Relaxed surfaces of OCu8Ni10 (P-3m1)

Miller indices refer to the conventional cell with roughly a = 5.0 Å, c = 19.2 Å. A slab's termination, or an adsorbate's site, needn't be the most stable one. Unless it was free, the lattice is the bulk crystal's, which may come from another functional.

A (0001) slab (16 Cu, 20 Ni and 2 O atoms, net moment 13.7 μB), relaxed in r2SCAN:
38
Lattice="4.9998 0 0 -2.4999 4.33 0 0 0 32.6847" pbc="T T F"
O 0 2.887 7.106
Cu 0 1.396 8.21
Cu -1.291 3.632 8.21
Cu 1.291 3.632 8.21
Cu 2.5 1.443 8.388
Cu 0 0 10.268
Cu -1.245 2.168 10.359
Cu 1.245 2.168 10.359
Cu 0 4.324 10.359
Ni 1.241 0.717 12.379
Ni 3.758 0.717 12.379
Ni 0 2.887 12.377
Ni 2.5 2.897 12.379
Ni 0 1.443 14.356
Ni 2.5 1.443 14.356
Ni -1.25 3.608 14.356
Ni 1.25 3.608 14.356
Ni 0 0 16.342
Ni 2.5 0 16.342
Ni -1.25 2.165 16.342
Ni 1.25 2.165 16.342
Ni 1.25 0.722 18.329
Ni 3.75 0.722 18.329
Ni 0 2.887 18.329
Ni 2.5 2.887 18.329
Ni 0 1.433 20.306
Ni 2.5 1.443 20.308
Ni -1.259 3.613 20.306
Ni 1.259 3.613 20.306
Cu 2.5 0.006 22.326
Cu 1.255 2.162 22.326
Cu 3.744 2.162 22.326
Cu 0 0 22.417
Cu 0 2.887 24.296
Cu 1.209 0.698 24.475
Cu 3.791 0.698 24.475
Cu 2.5 2.934 24.475
O 2.5 1.443 25.579
